Relaxed structures: Pnma Cr3C2(001) on Fd-3m ZnAl2O4(110)

3 cells of Cr3C2(001) on 1 of ZnAl2O4(110), with [100] along [1-10]; the film is strained by +4.9% and −3.7% in the plane and −0.7% along its normal. The learned potential PET-MAD placed the film on the substrate, for up to three pairs of terminations. DFT then relaxed up to 6 Å on each side of the interface, with the rest of the substrate held and the rest of the film rigid, and the same atoms of each slab alone.

The interface (28 Al, 24 C, 36 Cr, 56 O and 14 Zn atoms), relaxed in r2SCAN+rVV10:
158
Lattice="5.7 0 0 0 8.0611 0 0 0 44.8" pbc="T T F"
O 2.866 4.608 6.71
O 2.851 1.198 7.193
Al 2.853 3.015 7.241
Zn 2.852 5.989 8.018
Al 1.566 0.882 8.535
Al 4.135 0.881 8.539
O 1.526 2.832 8.467
O 4.173 2.827 8.474
O 1.37 7.19 8.464
O 4.332 7.191 8.467
Zn 5.697 3.913 8.599
O 0.002 0.923 9.525
Al 0.001 7.003 9.667
O 2.848 1.16 9.815
Al 2.848 3.041 9.934
O 2.85 4.896 9.972
O 0 5.151 9.973
Zn 0 1.968 11.238
Al 1.438 5.068 11.247
Al 4.261 5.068 11.246
O 1.558 3.135 11.279
O 4.139 3.135 11.28
O 1.243 6.94 11.251
O 4.456 6.94 11.252
Zn 2.85 7.971 11.317
O 2.85 4.924 12.516
O 0 5.153 12.516
Al 2.85 3.023 12.678
Al 0 7.053 12.678
O 0 0.893 12.84
O 2.85 1.122 12.84
Al 1.425 1.008 14.103
Al 4.275 1.008 14.103
O 1.587 2.908 14.103
O 4.113 2.908 14.103
Zn 0 4.03 14.103
Zn 2.85 6.046 14.103
O 1.263 7.168 14.103
O 4.437 7.168 14.103
O 0 0.893 15.366
O 2.85 1.122 15.366
Al 2.85 3.023 15.528
Al 0 7.053 15.528
O 2.85 4.924 15.69
O 0 5.153 15.69
Zn 2.85 0 16.953
Zn 0 2.015 16.953
O 1.587 3.137 16.953
O 4.113 3.137 16.953
Al 1.425 5.038 16.953
Al 4.275 5.038 16.953
O 1.263 6.939 16.953
O 4.437 6.939 16.953
O 2.85 4.924 18.216
O 0 5.153 18.216
Al 2.85 3.023 18.378
Al 0 7.053 18.378
O 0 0.893 18.54
O 2.85 1.122 18.54
Al 1.425 1.008 19.803
Al 4.275 1.008 19.803
O 1.587 2.908 19.803
O 4.113 2.908 19.803
Zn 0 4.03 19.803
Zn 2.85 6.046 19.803
O 1.263 7.168 19.803
O 4.437 7.168 19.803
O 0 0.893 21.066
O 2.85 1.122 21.066
Al 2.85 3.023 21.228
Al 0 7.053 21.228
O 2.85 4.924 21.39
O 0 5.153 21.39
Zn 0.001 2.022 22.649
O 1.579 3.144 22.624
O 4.126 3.143 22.613
Zn 2.85 7.957 22.556
Al 1.418 5.041 22.672
Al 4.292 5.04 22.672
O 1.246 6.918 22.654
O 4.46 6.923 22.674
O 2.864 4.92 23.942
Al 2.857 3.047 23.982
O 0.008 5.097 23.989
O 2.847 1.152 24.056
Al 0.017 6.961 24.201
O 0.009 0.926 24.294
Al 1.523 0.92 25.293
Al 4.176 0.917 25.286
O 4.191 2.826 25.367
O 1.594 2.895 25.436
O 1.357 7.216 25.399
O 4.406 7.232 25.467
Zn 2.87 6.085 25.57
Zn 0.034 4.13 25.824
O 2.807 1.065 26.598
Al 2.951 2.961 26.642
O 3.173 4.864 27.181
Cr 5.035 4.926 28.32
Cr 4.983 7.663 28.525
Cr 2.854 0.985 28.584
Cr 5 2.323 28.605
Cr 2.892 6.209 28.667
Cr 2.868 3.729 28.831
C 0.652 0.961 28.908
C 0.658 3.659 28.937
C 0.593 6.298 28.902
C 3.408 7.679 29.903
C 3.433 2.287 29.983
C 3.42 5.049 30.095
Cr 1.415 7.657 30.101
Cr 1.418 2.308 30.153
Cr 1.36 5.012 30.193
Cr 4.808 0.938 30.525
Cr 4.828 6.34 30.531
Cr 4.844 3.679 30.555
C 1.579 0.958 31.709
C 1.568 3.646 31.741
C 1.579 6.345 31.721
Cr 3.152 2.302 32.013
Cr 3.115 5.004 32.048
Cr 3.137 7.681 31.995
Cr 0.325 2.298 32.481
Cr 0.335 5 32.501
Cr 0.333 7.68 32.479
C 4.445 0.96 32.735
C 4.447 3.654 32.74
C 4.449 6.339 32.731
Cr 1.979 0.965 33.925
Cr 1.979 3.652 33.925
Cr 1.979 6.339 33.925
Cr 4.193 2.307 34.286
Cr 4.193 4.994 34.286
Cr 4.193 7.681 34.286
C 0.576 2.308 34.516
C 0.576 4.995 34.516
C 0.576 7.682 34.516
C 3.627 0.962 35.658
C 3.627 3.649 35.658
C 3.627 6.336 35.658
Cr 5.682 0.962 35.907
Cr 5.682 3.649 35.907
Cr 5.682 6.336 35.907
Cr 2.166 2.308 36.039
Cr 2.166 4.995 36.039
Cr 2.166 7.682 36.039
C 5.309 2.306 37.5
C 5.309 4.993 37.5
C 5.309 7.68 37.5
Cr 3.77 0.961 37.63
Cr 3.77 3.648 37.63
Cr 3.77 6.335 37.63
Cr 1.071 0.961 37.952
Cr 1.071 3.647 37.952
Cr 1.071 6.335 37.952
C 2.468 2.305 38.14
C 2.468 4.992 38.14
C 2.468 7.679 38.14

The strained slab of Pnma Cr3C2(001) alone (24 C and 36 Cr atoms), relaxed in r2SCAN+rVV10:
60
Lattice="5.7 0 0 0 8.0611 0 0 0 23.04" pbc="T T F"
Cr 5.035 2.319 6.713
Cr 5.035 5.006 6.713
Cr 5.035 7.693 6.713
Cr 2.887 0.975 6.859
Cr 2.887 3.663 6.859
Cr 2.887 6.35 6.859
C 0.713 0.975 7.101
C 0.713 3.662 7.101
C 0.713 6.349 7.101
C 3.462 2.319 8.127
C 3.461 5.006 8.127
C 3.461 7.693 8.127
Cr 1.437 2.319 8.36
Cr 1.436 5.006 8.36
Cr 1.436 7.693 8.36
Cr 4.876 0.976 8.694
Cr 4.876 3.663 8.694
Cr 4.876 6.35 8.694
C 1.636 0.975 9.921
C 1.636 3.662 9.921
C 1.636 6.349 9.921
Cr 3.215 2.319 10.174
Cr 3.215 5.006 10.174
Cr 3.215 7.693 10.174
Cr 0.363 2.319 10.667
Cr 0.363 5.006 10.667
Cr 0.363 7.693 10.667
C 4.496 0.975 10.914
C 4.496 3.662 10.914
C 4.496 6.349 10.914
Cr 2.017 0.977 12.097
Cr 2.017 3.663 12.097
Cr 2.017 6.35 12.097
Cr 4.231 2.318 12.458
Cr 4.231 5.005 12.458
Cr 4.231 7.692 12.458
C 0.614 2.32 12.688
C 0.614 5.007 12.688
C 0.614 7.694 12.688
C 3.665 0.973 13.83
C 3.665 3.66 13.83
C 3.665 6.347 13.83
Cr 0.019 0.974 14.079
Cr 0.019 3.661 14.079
Cr 0.019 6.348 14.079
Cr 2.204 2.319 14.211
Cr 2.204 5.006 14.211
Cr 2.204 7.694 14.211
C 5.347 2.318 15.672
C 5.347 5.005 15.672
C 5.347 7.692 15.672
Cr 3.808 0.973 15.802
Cr 3.808 3.66 15.802
Cr 3.808 6.347 15.802
Cr 1.109 0.972 16.124
Cr 1.109 3.659 16.124
Cr 1.109 6.346 16.124
C 2.506 2.316 16.312
C 2.506 5.003 16.312
C 2.506 7.69 16.312

The interface (28 Al, 24 C, 36 Cr, 56 O and 14 Zn atoms), relaxed in r2SCAN+rVV10:
158
Lattice="5.7 0 0 0 8.0611 0 0 0 44.8" pbc="T T F"
O 2.866 4.608 6.642
O 2.851 1.198 7.126
Al 2.853 3.015 7.173
Zn 2.852 5.989 7.951
O 1.526 2.832 8.399
O 4.173 2.827 8.407
O 1.37 7.19 8.397
O 4.332 7.191 8.399
Al 1.566 0.882 8.467
Al 4.135 0.881 8.472
Zn 5.697 3.913 8.532
O 0.002 0.923 9.458
Al 0.001 7.003 9.6
O 2.848 1.16 9.748
Al 2.848 3.041 9.867
O 2.85 4.896 9.905
O 0 5.151 9.906
Zn 0 1.968 11.171
O 1.558 3.135 11.212
O 4.139 3.135 11.212
Al 1.438 5.068 11.179
Al 4.261 5.068 11.179
O 1.243 6.94 11.184
O 4.456 6.94 11.184
Zn 2.85 7.971 11.25
O 2.85 4.924 12.449
O 0 5.153 12.449
Al 2.85 3.023 12.611
Al 0 7.053 12.611
O 0 0.893 12.773
O 2.85 1.122 12.773
Al 1.425 1.008 14.036
Al 4.275 1.008 14.036
O 1.587 2.908 14.036
O 4.113 2.908 14.036
Zn 0 4.03 14.036
Zn 2.85 6.046 14.036
O 1.263 7.168 14.036
O 4.437 7.168 14.036
O 0 0.893 15.299
O 2.85 1.122 15.299
Al 2.85 3.023 15.461
Al 0 7.053 15.461
O 2.85 4.924 15.623
O 0 5.153 15.623
Zn 2.85 0 16.886
Zn 0 2.015 16.886
O 1.587 3.137 16.886
O 4.113 3.137 16.886
Al 1.425 5.038 16.886
Al 4.275 5.038 16.886
O 1.263 6.939 16.886
O 4.437 6.939 16.886
O 2.85 4.924 18.149
O 0 5.153 18.149
Al 2.85 3.023 18.311
Al 0 7.053 18.311
O 0 0.893 18.473
O 2.85 1.122 18.473
Al 1.425 1.008 19.736
Al 4.275 1.008 19.736
O 1.587 2.908 19.736
O 4.113 2.908 19.736
Zn 0 4.03 19.736
Zn 2.85 6.046 19.736
O 1.263 7.168 19.736
O 4.437 7.168 19.736
O 0 0.893 20.999
O 2.85 1.122 20.999
Al 2.85 3.023 21.161
Al 0 7.053 21.161
O 2.85 4.924 21.323
O 0 5.153 21.323
Zn 2.849 7.979 22.524
Zn 5.699 1.998 22.597
O 1.569 3.142 22.554
O 4.128 3.141 22.56
Al 1.426 5.054 22.594
Al 4.273 5.055 22.593
O 1.243 6.931 22.588
O 4.455 6.933 22.59
Al 2.845 3.044 23.922
O 2.852 4.913 23.853
O 5.697 5.129 23.901
O 2.844 1.159 24.034
Al 5.698 7.005 24.143
O 5.694 0.938 24.268
Al 1.522 0.921 25.285
Al 4.157 0.913 25.294
O 1.539 2.863 25.344
O 1.346 7.225 25.35
O 4.163 2.828 25.364
O 4.358 7.227 25.361
Zn 5.688 4 25.462
Zn 2.85 6.063 25.548
O 2.815 1.167 26.628
Al 2.847 3.011 26.612
O 2.943 4.708 26.872
C 0.936 3.018 28.572
C 0.911 5.725 28.643
C 0.909 0.318 28.65
Cr 2.325 1.623 28.698
Cr 2.312 4.42 28.71
Cr 2.302 7.051 28.803
Cr 5.316 1.681 29.087
Cr 5.325 4.366 29.079
Cr 5.299 7.051 29.113
C 3.777 0.33 29.322
C 3.776 3.013 29.307
C 3.775 5.722 29.347
Cr 1.232 0.346 30.677
Cr 1.234 3.02 30.658
Cr 1.223 5.704 30.681
Cr 3.42 1.684 30.831
Cr 3.42 4.36 30.831
Cr 3.414 7.054 30.859
C 5.5 1.684 31.088
C 5.505 4.359 31.096
C 5.499 7.056 31.11
C 2.854 0.343 32.233
C 2.854 3.024 32.228
C 2.851 5.703 32.232
Cr 4.943 0.342 32.48
Cr 4.941 3.021 32.472
Cr 4.944 5.705 32.481
Cr 1.462 1.685 32.787
Cr 1.46 4.361 32.783
Cr 1.458 7.054 32.787
C 4.686 1.68 34.016
C 4.686 4.367 34.016
C 4.686 7.054 34.016
Cr 3.081 0.336 34.248
Cr 3.081 3.023 34.248
Cr 3.081 5.71 34.248
Cr 0.307 0.335 34.742
Cr 0.307 3.022 34.742
Cr 0.307 5.709 34.742
C 1.858 1.679 35.027
C 1.858 4.366 35.027
C 1.858 7.053 35.027
Cr 4.261 1.682 36.183
Cr 4.261 4.369 36.183
Cr 4.261 7.056 36.183
Cr 2.036 0.336 36.621
Cr 2.036 3.023 36.621
Cr 2.036 5.71 36.621
C 0.006 0.336 36.756
C 0.006 3.023 36.756
C 0.006 5.71 36.756
C 2.756 1.679 37.83
C 2.756 4.366 37.83
C 2.756 7.053 37.83
Cr 0.528 1.678 38.069
Cr 0.528 4.365 38.069
Cr 0.528 7.052 38.069
Cr 4.144 0.334 38.195
Cr 4.144 3.021 38.195
Cr 4.144 5.708 38.195

The strained slab of Pnma Cr3C2(001) alone (24 C and 36 Cr atoms), relaxed in r2SCAN+rVV10:
60
Lattice="5.7 0 0 0 8.0611 0 0 0 23.04" pbc="T T F"
C 0.942 0.358 6.74
C 0.942 3.045 6.74
C 0.942 5.732 6.74
Cr 2.313 1.701 6.889
Cr 2.313 4.388 6.889
Cr 2.313 7.075 6.889
Cr 5.326 1.702 7.215
Cr 5.326 4.388 7.215
Cr 5.326 7.075 7.215
C 3.783 0.358 7.406
C 3.783 3.045 7.406
C 3.783 5.732 7.406
Cr 1.232 0.358 8.799
Cr 1.232 3.045 8.799
Cr 1.232 5.732 8.799
Cr 3.423 1.701 8.957
Cr 3.423 4.388 8.957
Cr 3.423 7.075 8.957
C 5.492 1.702 9.213
C 5.492 4.389 9.213
C 5.492 7.076 9.213
C 2.856 0.358 10.343
C 2.856 3.045 10.343
C 2.856 5.732 10.343
Cr 4.943 0.358 10.595
Cr 4.943 3.045 10.595
Cr 4.943 5.732 10.595
Cr 1.463 1.701 10.909
Cr 1.463 4.388 10.909
Cr 1.463 7.075 10.909
C 4.689 1.702 12.133
C 4.689 4.389 12.133
C 4.689 7.076 12.133
Cr 3.083 0.358 12.365
Cr 3.083 3.045 12.365
Cr 3.083 5.732 12.365
Cr 0.309 0.357 12.859
Cr 0.309 3.044 12.859
Cr 0.309 5.731 12.859
C 1.861 1.7 13.144
C 1.861 4.388 13.144
C 1.861 7.074 13.144
Cr 4.264 1.704 14.3
Cr 4.264 4.391 14.3
Cr 4.264 7.078 14.3
Cr 2.039 0.358 14.738
Cr 2.039 3.045 14.738
Cr 2.039 5.732 14.738
C 0.009 0.357 14.873
C 0.009 3.044 14.873
C 0.009 5.731 14.873
C 2.759 1.701 15.947
C 2.759 4.388 15.947
C 2.759 7.075 15.947
Cr 0.53 1.7 16.186
Cr 0.53 4.387 16.186
Cr 0.53 7.074 16.186
Cr 4.147 0.356 16.312
Cr 4.147 3.043 16.312
Cr 4.147 5.73 16.312
